Relaxed crystal structures

MgV2N3 (P63/mmc), relaxed in r2SCAN:
{"group": "P6_3/mmc", "cell": {"a": 2.815, "c": 15.444}, "sites": [["Mg", "2a", 0, 0, 0], ["V", "4f", "2/3", "1/3", 0.165], ["N", "4f", "1/3", "2/3", 0.0883], ["N", "2c", "1/3", "2/3", 0.25]]}

V5Si2N8 (P-6m2), relaxed in r2SCAN:
{"group": "P-6m2", "cell": {"a": 2.794, "c": 21.163}, "sites": [["V", "1c", "1/3", "2/3", 0], ["V", "2h", "1/3", "2/3", 0.124], ["V", "2h", "1/3", "2/3", 0.2481], ["Si", "2g", 0, 0, 0.3845], ["N", "2g", 0, 0, 0.0616], ["N", "2g", 0, 0, 0.1842], ["N", "2g", 0, 0, 0.3025], ["N", "2i", "2/3", "1/3", 0.41]]}

MgV2N3 (R-3m), relaxed in r2SCAN:
{"group": "R-3m", "cell": {"a": 2.828, "c": 22.94}, "sites": [["Mg", "3a", 0, 0, 0], ["V", "6c", 0, 0, 0.2218], ["N", "6c", 0, 0, 0.3927], ["N", "3b", 0, 0, 0.5]]}

MnV2N3 (Cmcm), relaxed in r2SCAN:
{"group": "Cmcm", "cell": {"a": 2.792, "b": 4.881, "c": 15.376}, "sites": [["Mn", "4a", 0, 0, 0], ["V", "8f", 0, 0.2897, 0.165], ["N", "4c", 0, 0.622, 0.25], ["N", "8f", 0, 0.3768, 0.5852]]}

LiMgV4N6 (P6322), relaxed in r2SCAN:
{"group": "P6_322", "cell": {"a": 4.904, "c": 9.792}, "sites": [["Li", "2c", "1/3", "2/3", 0.25], ["Mg", "2d", "1/3", "2/3", 0.75], ["V", "2b", 0, 0, 0.25], ["V", "6g", 0.6572, 0, 0], ["N", "12i", 0.3209, -0.0008, 0.1236]]}

Li2HfV6N9 (P63/mcm), relaxed in r2SCAN:
{"group": "P6_3/mcm", "cell": {"a": 4.864, "c": 15.499}, "sites": [["Li", "4d", "1/3", "2/3", 0], ["Hf", "2b", 0, 0, 0], ["V", "12k", 0.6582, 0, 0.1645], ["N", "12k", 0.3325, 0, 0.0895], ["N", "6g", 0.3343, 0, 0.25]]}

Li2HfV6N9 (P6322), relaxed in r2SCAN:
{"group": "P6_322", "cell": {"a": 4.946, "c": 29.723}, "sites": [["Li", "2c", "1/3", "2/3", 0.25], ["Li", "2d", "1/3", "2/3", 0.75], ["Li", "4f", "1/3", "2/3", 0.9166], ["Hf", "4f", "1/3", "2/3", 0.0836], ["V", "2b", 0, 0, 0.25], ["V", "4e", 0, 0, 0.0877], ["V", "6g", 0.6664, 0, 0], ["V", "12i", 0.3415, 0.0025, 0.1692], ["N", "12i", 0.3251, 0.0056, 0.0412], ["N", "12i", 0.6757, 0.0053, 0.1277], ["N", "12i", 0.6797, -0.0009, 0.2089]]}
